Relaxed structures from a DFT study of O on B's site beside an adatom of H in free-standing monolayer h-BN

They can include metastable forms and reference structures, such as a clean host or a free molecule. Learned potentials proposed many of the starting structures, and made any amorphous part.

A slab (B80HN81O, charge -1, net moment 1 μB), relaxed in HSE06:
163
Lattice="22.4557 0 0 -11.2278 19.4472 0 0 0 16" pbc="T T F"
H 10.663 19.121 7.023
N 9.807 18.627 7.201
B 9.918 17.275 7.637
B 8.692 19.399 7.637
N 8.69 16.545 7.818
B 7.446 17.264 7.843
N 7.446 18.7 7.818
N 19.992 1.377 7.92
B 8.708 15.12 7.944
N 11.189 16.625 7.92
B 6.221 19.428 7.943
N 17.475 1.422 7.969
B 16.229 2.148 8.031
B 18.74 2.12 7.982
B 9.975 12.981 8.032
N 7.466 14.397 8.015
N 9.969 14.422 7.969
B 6.216 15.112 8.014
B 11.206 15.169 7.983
N 6.207 16.548 7.955
B 4.968 17.274 8.014
N 4.973 18.714 8.015
B 12.472 -0.002 8.143
N 12.481 1.44 8.145
N 14.976 1.434 8.066
B 13.73 2.158 8.108
N -1.214 3.532 8.145
N 13.734 3.599 8.109
N 16.232 3.588 8.057
N 18.737 3.563 8.053
B -2.466 4.273 8.09
B 12.487 4.323 8.141
B 14.984 4.315 8.085
B 17.487 4.297 8.062
N -2.478 5.724 8.103
N 17.48 5.741 8.077
N 12.487 5.765 8.133
N 14.982 5.757 8.09
B -3.727 6.457 8.09
B -1.239 6.458 8.144
B 13.734 6.484 8.107
B 16.231 6.472 8.082
N -3.737 7.904 8.098
N -1.246 7.903 8.141
N 11.236 7.931 8.133
N 13.73 7.927 8.099
N 16.224 7.917 8.085
B -4.985 8.635 8.092
B -2.494 8.629 8.119
B 14.976 8.646 8.089
B 9.988 8.652 8.141
B 12.482 8.652 8.107
N -4.994 10.081 8.097
N -2.501 10.073 8.123
N 7.487 10.089 8.146
N 9.984 10.094 8.11
N 12.477 10.096 8.091
N 14.968 10.092 8.086
B -6.242 10.812 8.092
B -3.748 10.801 8.113
B -1.255 10.795 8.14
B 6.235 10.802 8.144
B 8.734 10.812 8.108
B 11.229 10.819 8.086
B 13.721 10.82 8.083
N -3.754 12.245 8.124
N -1.259 12.238 8.144
N 3.731 12.236 8.14
N 6.229 12.24 8.108
N -6.251 12.258 8.099
N 8.729 12.252 8.067
N 11.224 12.263 8.057
N 13.712 12.267 8.077
B -7.499 12.991 8.091
B -5.002 12.973 8.12
B -2.506 12.963 8.141
B -0.012 12.958 8.149
B 2.482 12.955 8.14
B 4.977 12.955 8.109
B 7.475 12.961 8.066
B 12.465 12.995 8.062
N -7.51 14.439 8.104
N -5.007 14.416 8.142
N 2.479 14.396 8.125
N 4.971 14.393 8.074
N 12.455 14.445 8.054
B -6.255 15.145 8.145
B 1.233 15.119 8.14
B 3.725 15.115 8.091
B -8.76 15.175 8.091
N -8.776 16.629 8.146
N 1.234 16.56 8.14
N 3.723 16.555 8.074
B 2.481 17.28 8.109
N 2.487 18.721 8.108
B 3.734 19.44 8.065
B 9.982 0.002 8.21
N 9.989 1.444 8.22
B 21.238 2.067 8.155
B 11.237 2.163 8.182
N 11.24 3.605 8.179
B 0.014 4.291 8.223
B 9.994 4.328 8.212
N 0.007 5.736 8.196
N 9.993 5.769 8.195
B 1.252 6.468 8.225
B 8.745 6.491 8.213
B 11.239 6.489 8.154
N 1.247 7.91 8.197
N 3.746 7.922 8.23
N 6.245 7.929 8.22
N 8.742 7.931 8.18
B -0.002 8.629 8.164
B 2.493 8.635 8.202
B 4.993 8.643 8.21
B 7.492 8.649 8.183
N -0.007 10.072 8.156
N 2.489 10.075 8.177
N 4.987 10.081 8.174
B 1.239 10.794 8.162
B 3.736 10.796 8.165
N 1.235 12.235 8.152
N -2.509 14.405 8.156
N -0.014 14.399 8.152
B -3.756 15.13 8.165
B -1.26 15.123 8.163
N -6.257 16.585 8.197
N -3.754 16.572 8.198
N -1.258 16.565 8.178
B -7.504 17.313 8.224
B -5 17.296 8.227
B -2.503 17.289 8.203
B -0.01 17.284 8.165
B 12.409 17.359 8.155
N -2.494 18.73 8.231
N -0.003 18.725 8.174
B 5.005 0.016 8.344
B 7.492 0.007 8.275
N 7.5 1.448 8.304
B 8.746 2.168 8.263
N 1.272 3.598 8.319
N 8.748 3.608 8.261
B 2.517 4.326 8.343
B 7.503 4.331 8.294
N 2.506 5.761 8.281
N 5.004 5.771 8.303
N 7.499 5.771 8.261
B 3.752 6.485 8.275
B 6.251 6.49 8.263
N -7.476 18.75 8.319
N -4.986 18.736 8.282
N 0.077 1.428 8.416
N 5.015 1.454 8.418
B 6.26 2.173 8.361
N 3.766 3.616 8.418
N 6.257 3.612 8.354
B 5.012 4.334 8.361
N -9.953 18.799 8.416
B 2.533 0.039 8.459
B 1.3 2.174 8.459
B 3.778 2.181 8.485
N 2.538 1.465 8.585
O 0.2 0.115 8.977

A slab (B80HN81O, charge +1, net moment 1 μB), relaxed in rev-vdW-DF2:
163
Lattice="22.5838 0 0 -11.2919 19.5581 0 0 0 16" pbc="T T F"
H 0 0.694 7.007
N 0 1.666 7.294
B -1.239 2.24 7.746
B 1.239 2.24 7.746
N 2.441 1.453 8.038
N 20.143 1.453 8.038
N -1.253 3.668 7.951
N 1.253 3.668 7.951
B 0 4.393 7.977
B 3.721 2.174 8.116
B 18.862 2.174 8.116
N 3.745 3.624 8.108
N 18.838 3.624 8.108
B -2.504 4.373 8.085
B 2.504 4.373 8.085
N 0 5.828 8.098
N 4.976 1.448 8.201
N 7.504 1.448 8.237
N 10.03 1.447 8.249
N 12.554 1.447 8.249
N 15.08 1.448 8.237
N 17.608 1.448 8.201
B 6.246 2.171 8.216
B 8.77 2.169 8.245
B 13.814 2.169 8.245
B 16.338 2.171 8.216
N 6.257 3.617 8.21
N 16.327 3.617 8.21
B 5.005 4.346 8.18
B 7.517 4.339 8.246
B 15.067 4.339 8.246
B 17.578 4.346 8.18
N -2.508 5.815 8.163
N 2.508 5.815 8.163
N 5.011 5.794 8.222
N 17.573 5.794 8.222
B -3.763 6.53 8.22
B -1.257 6.545 8.162
B 1.257 6.545 8.162
B 3.763 6.53 8.22
N -1.256 7.988 8.228
N 1.256 7.988 8.228
B 0 8.711 8.246
B 2.435 0.032 8.295
B 4.972 0.003 8.251
B 7.502 0 8.255
B 10.029 0.001 8.258
B 12.555 0.001 8.258
B 15.081 0 8.255
B 17.611 0.003 8.251
B 20.149 0.032 8.295
B 11.292 2.167 8.253
N 8.773 3.615 8.253
N 11.292 3.615 8.266
N 13.811 3.615 8.253
B 10.033 4.338 8.274
B 12.551 4.338 8.274
N 7.521 5.787 8.276
N 10.035 5.785 8.306
N 12.549 5.785 8.306
N 15.063 5.787 8.276
B 6.268 6.515 8.273
B 8.779 6.509 8.314
B 11.292 6.506 8.33
B 13.805 6.509 8.314
B 16.316 6.515 8.273
N -3.763 7.978 8.269
N 3.764 7.978 8.269
N 6.27 7.964 8.317
N 16.314 7.964 8.317
B -5.019 8.696 8.313
B -2.511 8.708 8.268
B 2.511 8.708 8.269
B 5.019 8.696 8.313
N -5.019 10.144 8.349
N 5.019 10.144 8.349
N -2.511 10.155 8.305
N 0 10.158 8.286
N 2.511 10.155 8.305
B -3.767 10.874 8.337
B -1.257 10.88 8.304
B 1.257 10.88 8.304
B 3.767 10.874 8.337
N -1.256 12.329 8.32
N 1.256 12.329 8.32
B -2.513 13.05 8.335
B 0 13.051 8.319
B 2.513 13.05 8.335
N -2.516 14.5 8.331
N 0 14.501 8.315
N 2.516 14.5 8.331
B -3.774 15.22 8.343
B -1.259 15.223 8.313
B 1.259 15.223 8.314
B 3.774 15.22 8.343
N -3.781 16.671 8.318
N -1.261 16.671 8.295
N 1.261 16.671 8.295
N 3.781 16.671 8.318
B -5.04 17.392 8.321
B -2.52 17.392 8.291
B 0 17.391 8.284
B 2.52 17.392 8.291
B 5.04 17.392 8.321
N -7.6 18.842 8.316
N -5.058 18.839 8.271
N -2.527 18.839 8.266
N 0 18.839 8.265
N 2.527 18.839 8.266
N 5.058 18.839 8.271
N 7.6 18.842 8.316
N 8.78 7.956 8.36
N 11.292 7.954 8.377
N 13.804 7.956 8.359
B 7.526 8.682 8.362
B 10.035 8.677 8.396
B 12.548 8.677 8.396
B 15.058 8.682 8.362
N 7.526 10.132 8.404
N 10.036 10.125 8.447
N 12.548 10.125 8.447
N 15.058 10.132 8.404
B 8.781 10.848 8.448
B 13.803 10.848 8.448
B 6.273 10.862 8.391
B 16.31 10.862 8.391
N -6.275 12.312 8.415
N -3.768 12.324 8.353
N 3.768 12.324 8.353
N 6.275 12.312 8.415
B -5.024 13.044 8.384
B 5.024 13.044 8.384
N -5.029 14.495 8.379
N 5.029 14.495 8.379
B -6.284 15.214 8.408
B 6.284 15.214 8.408
N -6.299 16.669 8.378
N 6.299 16.669 8.378
B -7.556 17.387 8.399
B 7.556 17.387 8.399
B 11.292 10.842 8.478
N 8.781 12.297 8.486
N 11.292 12.292 8.53
N 13.803 12.297 8.486
B 7.529 13.026 8.459
B 10.035 13.009 8.535
B 12.549 13.009 8.535
B 15.055 13.026 8.458
N -7.533 14.479 8.462
N 7.533 14.479 8.462
B 8.787 15.188 8.511
B 13.797 15.188 8.511
N -8.796 16.642 8.482
N 8.796 16.642 8.482
N -10.076 18.77 8.55
N 10.076 18.77 8.55
N 10.035 14.459 8.576
N 12.548 14.459 8.576
B 11.292 15.16 8.627
B 10.052 17.321 8.588
B 12.532 17.321 8.588
N 11.292 16.609 8.689
O 11.292 19.395 8.993

A slab (B80HN81O), relaxed in rev-vdW-DF2:
163
Lattice="22.5838 0 0 -11.2919 19.5581 0 0 0 16" pbc="T T F"
H 10.727 19.235 7.012
N 9.864 18.735 7.201
B 9.976 17.373 7.628
B 8.741 19.512 7.633
N 8.741 16.64 7.817
B 7.49 17.363 7.849
N 7.489 18.808 7.822
N 20.102 1.389 7.914
B 8.758 15.206 7.945
N 11.254 16.715 7.905
N 17.573 1.432 7.974
B 18.844 2.135 7.984
B 16.321 2.161 8.045
B 10.031 13.054 8.042
N 7.509 14.479 8.027
N 10.026 14.502 7.966
B 6.252 15.199 8.03
B 11.27 15.252 7.974
N 6.243 16.643 7.968
B 4.997 17.373 8.029
N 5.002 18.822 8.027
B 6.257 19.54 7.95
N 15.06 1.442 8.083
B 21.352 2.084 8.147
B 13.809 2.17 8.134
N -1.224 3.558 8.144
N 13.812 3.62 8.146
N 16.324 3.61 8.078
N 18.842 3.586 8.062
B -2.483 4.301 8.099
B 15.069 4.34 8.119
B 17.585 4.323 8.082
N -2.493 5.759 8.123
N 15.067 5.791 8.132
N 17.579 5.776 8.106
B -3.75 6.496 8.119
B 16.323 6.51 8.12
N -3.759 7.951 8.135
N 13.808 7.972 8.145
N 16.316 7.963 8.125
B -5.014 8.685 8.131
B 15.062 8.696 8.13
N -5.022 10.139 8.137
N 15.054 10.149 8.126
N 12.548 10.153 8.133
B -6.277 10.873 8.131
B 8.784 10.874 8.144
B 11.293 10.88 8.12
B 13.799 10.881 8.119
N -6.286 12.327 8.134
N 6.265 12.31 8.137
N 8.779 12.321 8.087
N 11.288 12.332 8.076
N 13.791 12.336 8.102
B 5.007 13.03 8.139
B 7.518 13.036 8.085
B -7.541 13.063 8.113
B 12.536 13.067 8.075
N -7.551 14.519 8.112
N 5 14.476 8.098
N 12.527 14.524 8.051
B 3.747 15.202 8.116
B -8.808 15.257 8.086
N -8.822 16.719 8.131
N 3.745 16.65 8.094
B 2.496 17.379 8.128
B 12.481 17.449 8.138
N 2.501 18.828 8.124
B 3.756 19.551 8.08
B 10.039 0.002 8.229
B 12.544 -0.002 8.162
N 12.552 1.448 8.171
N 10.046 1.452 8.248
B 11.301 2.176 8.216
N 11.304 3.625 8.225
B 0.013 4.318 8.227
B 12.559 4.348 8.187
N 0.007 5.771 8.215
N 12.558 5.798 8.186
B -1.247 6.497 8.17
B 11.304 6.526 8.21
B 13.812 6.521 8.155
N -1.254 7.95 8.18
N 1.254 7.956 8.238
N 8.792 7.977 8.237
N 11.3 7.976 8.187
B -2.508 8.679 8.16
B -0.002 8.68 8.21
B 2.508 8.686 8.248
B 7.535 8.7 8.235
B 10.045 8.702 8.194
B 12.553 8.702 8.155
N -2.515 10.132 8.169
N -0.007 10.13 8.209
N 2.503 10.134 8.227
N 5.016 10.14 8.219
N 7.53 10.147 8.189
N 10.041 10.152 8.152
B -3.769 10.863 8.158
B -1.262 10.857 8.192
B 1.247 10.857 8.214
B 3.758 10.859 8.21
B 6.271 10.865 8.183
N -3.775 12.314 8.17
N -1.266 12.308 8.197
N 1.243 12.306 8.201
N 3.753 12.306 8.179
B -5.03 13.046 8.156
B -2.52 13.037 8.188
B -0.011 13.032 8.198
B 2.497 13.03 8.18
N -5.034 14.497 8.167
N -2.522 14.487 8.195
N -0.013 14.482 8.191
N 2.494 14.479 8.158
B -6.289 15.229 8.155
B -3.776 15.216 8.191
B -1.266 15.21 8.196
B 1.241 15.206 8.171
N -6.291 16.679 8.195
N -3.775 16.666 8.212
N -1.265 16.659 8.201
N 1.242 16.655 8.163
B -7.546 17.41 8.212
B -5.028 17.394 8.229
B -2.517 17.387 8.219
B -0.009 17.383 8.186
N -2.508 18.837 8.244
N -0.003 18.833 8.192
B 5.033 0.015 8.335
B 7.535 0.007 8.284
N 7.542 1.456 8.32
B 8.796 2.18 8.293
N 1.279 3.619 8.314
N 8.797 3.629 8.305
B 2.53 4.351 8.349
B 7.545 4.356 8.336
B 10.051 4.353 8.264
N 2.52 5.795 8.303
N 5.032 5.804 8.339
N 7.542 5.804 8.315
N 10.05 5.802 8.254
B 1.258 6.507 8.253
B 3.773 6.522 8.309
B 6.286 6.528 8.311
B 8.795 6.528 8.271
N 3.767 7.968 8.275
N 6.281 7.975 8.272
B 5.022 8.694 8.257
N -5.014 18.843 8.28
N -7.518 18.855 8.304
B 2.547 0.037 8.446
N 0.071 1.448 8.407
N 5.042 1.461 8.413
B 6.294 2.184 8.373
N 3.787 3.635 8.421
N 6.292 3.633 8.38
B 5.039 4.359 8.383
N -10.002 18.894 8.403
B 1.306 2.187 8.45
B 3.798 2.192 8.479
N 2.55 1.472 8.569
O 0.194 0.11 8.988

A slab (B80HN81O, charge -1, net moment 1 μB), relaxed in rev-vdW-DF2:
163
Lattice="22.5838 0 0 -11.2919 19.5581 0 0 0 16" pbc="T T F"
N 20.087 1.444 6.949
H -0.163 0.469 6.975
N 0.017 1.523 6.995
B -1.242 2.185 6.998
B 18.847 2.156 7.012
N 18.824 3.623 7.05
N 10.033 18.794 6.988
B 8.835 19.511 7.003
N 15.058 1.447 7.139
N 17.57 1.445 7.055
B 16.325 2.166 7.095
N -1.257 3.645 7.104
N 16.313 3.621 7.099
B 15.063 4.342 7.146
B 17.575 4.339 7.091
B -2.507 4.35 7.098
N 17.566 5.796 7.132
N 7.521 18.826 7.127
B 6.287 19.549 7.114
B 12.55 -0.001 7.21
N 12.548 1.448 7.202
B 11.294 2.172 7.237
B 13.808 2.17 7.17
N 11.292 3.621 7.248
N 13.803 3.621 7.172
B -0.002 4.346 7.227
B 12.55 4.344 7.219
N -2.511 5.805 7.153
N 12.547 5.794 7.238
N 15.057 5.794 7.17
B -3.763 6.521 7.157
B -1.255 6.521 7.211
B 13.804 6.517 7.217
B 16.314 6.516 7.165
N -3.765 7.973 7.191
N -1.255 7.974 7.233
N 13.801 7.968 7.246
N 16.31 7.969 7.198
B -5.018 8.693 7.204
B -2.51 8.694 7.218
B 15.057 8.692 7.234
N -5.019 10.143 7.228
N -2.51 10.144 7.233
B -3.764 10.866 7.234
N -3.764 12.315 7.246
N -1.255 16.66 7.248
N 1.253 16.66 7.239
N 3.76 16.658 7.244
B 0.001 17.385 7.238
B 2.511 17.384 7.226
B 5.022 17.384 7.226
N 0 18.833 7.231
N 2.508 18.832 7.199
N 5.016 18.83 7.167
B 3.771 19.555 7.166
B 7.529 -0.001 7.314
B 10.039 -0.001 7.255
N 7.527 1.448 7.337
N 10.037 1.448 7.263
B 1.229 2.16 7.31
B 8.781 2.172 7.307
N 1.253 3.628 7.334
N 8.782 3.621 7.324
B 10.037 4.345 7.294
N 0 5.804 7.254
N 10.037 5.794 7.311
B 1.251 6.52 7.316
B 8.781 6.519 7.346
B 11.293 6.519 7.287
N 1.253 7.973 7.313
N 11.292 7.968 7.31
B -0.001 8.694 7.274
B 2.507 8.693 7.339
B 10.037 8.694 7.346
B 12.547 8.693 7.292
N -0.001 10.144 7.274
N 2.508 10.143 7.33
N 12.546 10.141 7.322
N 15.056 10.141 7.261
B -6.274 10.865 7.253
B -1.255 10.867 7.253
B 1.254 10.867 7.298
B 3.762 10.867 7.345
B 13.801 10.867 7.306
N -6.272 12.313 7.273
N -1.256 12.316 7.254
N 1.253 12.315 7.287
N 3.761 12.314 7.333
N 13.802 12.314 7.339
B -7.528 13.037 7.317
B -5.019 13.038 7.265
B -2.51 13.039 7.25
B -0.001 13.039 7.265
B 2.508 13.04 7.301
B 5.017 13.041 7.346
N -7.524 14.483 7.346
N -5.017 14.486 7.281
N -2.509 14.487 7.254
N -0.002 14.487 7.256
N 2.506 14.486 7.28
N 5.014 14.486 7.324
B -6.273 15.209 7.33
B -3.764 15.211 7.271
B -1.255 15.212 7.252
B 1.255 15.212 7.258
B 3.764 15.213 7.283
B 6.273 15.216 7.331
N -3.763 16.66 7.28
N 6.267 16.656 7.273
B -5.018 17.384 7.327
B -2.509 17.385 7.265
B 7.535 17.389 7.25
B 10.034 17.446 7.309
N -5.014 18.832 7.34
N -2.508 18.833 7.273
B 5.023 -0.001 7.418
N 5.016 1.446 7.444
B 6.267 2.171 7.391
N 3.758 3.617 7.416
N 6.271 3.62 7.391
B 2.497 4.343 7.386
B 5.009 4.34 7.399
B 7.524 4.344 7.361
N 2.507 5.798 7.368
N 5.015 5.793 7.388
N 7.527 5.794 7.366
B 3.759 6.518 7.377
B 6.269 6.517 7.379
N 3.762 7.969 7.366
N 6.272 7.967 7.377
N 8.782 7.968 7.358
B 5.016 8.693 7.372
B 7.526 8.694 7.373
N 5.017 10.141 7.367
N 7.527 10.142 7.379
N 10.037 10.142 7.366
B 6.272 10.868 7.374
B 8.782 10.872 7.382
B 11.291 10.87 7.361
N 6.271 12.314 7.373
N 8.782 12.317 7.395
N 11.292 12.315 7.394
B 7.527 13.045 7.387
B 12.545 13.044 7.396
B 10.038 13.052 7.408
N 7.523 14.486 7.383
N 10.039 14.492 7.43
B -8.781 15.205 7.429
B 8.78 15.228 7.403
N -6.269 16.657 7.37
N 8.777 16.656 7.358
B 3.746 2.164 7.472
N 12.549 14.487 7.456
B 11.29 15.233 7.489
N -8.771 16.647 7.52
B -7.522 17.378 7.478
N -7.513 18.829 7.507
N 2.497 1.437 7.55
N 11.296 16.671 7.572
B 2.549 0.009 7.729
B 12.551 17.338 7.74
N -9.876 18.742 8.187
O -10.726 19.24 9.051

A slab (B80HN81O, charge -2), relaxed in rev-vdW-DF2:
163
Lattice="22.5838 0 0 -11.2919 19.5581 0 0 0 16" pbc="T T F"
N 20.094 1.437 6.92
N 10.031 18.77 6.87
B 8.85 19.495 6.949
H -0.124 0.463 7.021
N 17.573 1.442 7.044
N 0.027 1.517 7.029
B 18.859 2.147 6.998
B -1.226 2.169 7.01
N 18.829 3.618 7.046
N 15.06 1.446 7.139
B 16.331 2.162 7.088
N -1.252 3.638 7.132
N 16.315 3.619 7.09
B -2.498 4.341 7.112
B 15.066 4.34 7.142
B 17.582 4.334 7.086
N 17.569 5.794 7.13
N 7.523 18.823 7.129
B 6.295 19.544 7.119
N 12.547 1.447 7.209
B 11.292 2.169 7.247
B 13.81 2.168 7.172
N 13.803 3.62 7.173
B 12.55 4.343 7.226
N -2.508 5.802 7.171
N 12.547 5.795 7.248
N 15.058 5.794 7.168
B -3.758 6.517 7.163
B -1.251 6.515 7.242
B 13.805 6.519 7.222
B 16.317 6.516 7.163
N -3.763 7.971 7.194
N 16.311 7.969 7.195
B -5.017 8.693 7.2
B -2.507 8.691 7.228
B 15.058 8.696 7.235
N -5.018 10.143 7.218
N -2.508 10.142 7.236
B -6.274 10.871 7.243
B -3.763 10.866 7.225
N -3.761 12.313 7.225
B -5.018 13.041 7.235
B -2.508 13.038 7.235
N -5.013 14.484 7.238
N -2.505 14.485 7.229
B -3.763 15.211 7.232
B -1.254 15.21 7.241
N -3.758 16.657 7.242
N -1.252 16.658 7.236
B -2.511 17.383 7.244
B 0.001 17.383 7.24
B 2.513 17.383 7.248
N 0 18.832 7.235
N 2.509 18.831 7.213
N 5.017 18.829 7.187
B 1.258 19.555 7.217
B 3.774 19.552 7.178
N 10.036 1.447 7.274
B 8.774 2.167 7.327
N 11.292 3.621 7.26
B 0.002 4.335 7.281
B 10.034 4.343 7.316
N 0.001 5.8 7.301
N 10.036 5.794 7.334
B 11.292 6.52 7.304
N -1.254 7.972 7.258
N 11.292 7.97 7.331
N 13.802 7.97 7.252
B 0 8.691 7.307
B 12.547 8.699 7.309
N 0 10.143 7.3
N 12.547 10.145 7.343
N 15.056 10.144 7.261
B -1.254 10.865 7.263
B 1.254 10.865 7.331
B 13.801 10.878 7.316
N -6.272 12.316 7.254
N -1.253 12.313 7.255
N 1.254 12.313 7.316
N 13.802 12.321 7.348
B 0.001 13.038 7.277
B 2.509 13.039 7.337
B -7.529 13.051 7.305
N -7.524 14.49 7.319
N 0.001 14.485 7.263
N 2.507 14.485 7.313
B -6.273 15.215 7.288
B 1.256 15.211 7.276
B 3.765 15.212 7.322
N -6.262 16.654 7.32
N 1.254 16.658 7.254
N 3.76 16.657 7.278
N 6.267 16.656 7.311
B -5.021 17.382 7.292
B 5.026 17.383 7.258
B 7.542 17.389 7.277
B 10.052 17.449 7.297
N -5.018 18.829 7.325
N -2.509 18.831 7.265
B -3.773 19.553 7.314
B -1.258 19.555 7.257
N 7.524 1.445 7.358
B 1.236 2.142 7.396
B 6.254 2.161 7.44
N 1.252 3.624 7.411
N 6.268 3.617 7.448
N 8.78 3.619 7.352
B 7.518 4.339 7.404
N 2.506 5.797 7.436
N 7.525 5.793 7.41
B 1.251 6.515 7.37
B 3.756 6.513 7.442
B 6.265 6.514 7.433
B 8.779 6.518 7.38
N 1.254 7.971 7.359
N 3.762 7.968 7.423
N 6.271 7.967 7.431
N 8.782 7.969 7.395
B 2.507 8.69 7.388
B 5.015 8.691 7.426
B 7.526 8.695 7.42
B 10.037 8.698 7.377
N 2.508 10.142 7.373
N 5.017 10.141 7.418
N 7.527 10.143 7.429
N 10.038 10.145 7.403
B 3.763 10.866 7.392
B 6.272 10.87 7.427
B 8.784 10.877 7.429
B 11.293 10.881 7.395
N 3.761 12.313 7.377
N 6.27 12.314 7.425
N 8.783 12.32 7.447
N 11.294 12.322 7.435
B 5.018 13.042 7.395
B 7.529 13.05 7.44
B 12.546 13.064 7.428
N 5.013 14.485 7.371
N 7.522 14.488 7.436
B -8.783 15.234 7.423
B 6.276 15.218 7.378
N 8.778 16.659 7.392
B -7.526 17.382 7.434
B -6.291 19.545 7.429
N 5.012 1.441 7.505
N 3.754 3.613 7.499
B 2.494 4.335 7.465
B 5.001 4.331 7.47
N 5.014 5.791 7.454
B 10.041 13.065 7.456
N 10.04 14.5 7.478
N 12.55 14.498 7.492
B 8.784 15.236 7.452
B 11.294 15.264 7.535
N -8.769 16.664 7.493
N -7.521 18.82 7.494
B 3.727 2.146 7.561
N 11.297 16.688 7.61
N 2.492 1.43 7.654
B -10.021 17.403 7.793
B -8.784 19.521 7.813
N -9.865 18.734 8.34
O -10.818 19.293 9.13
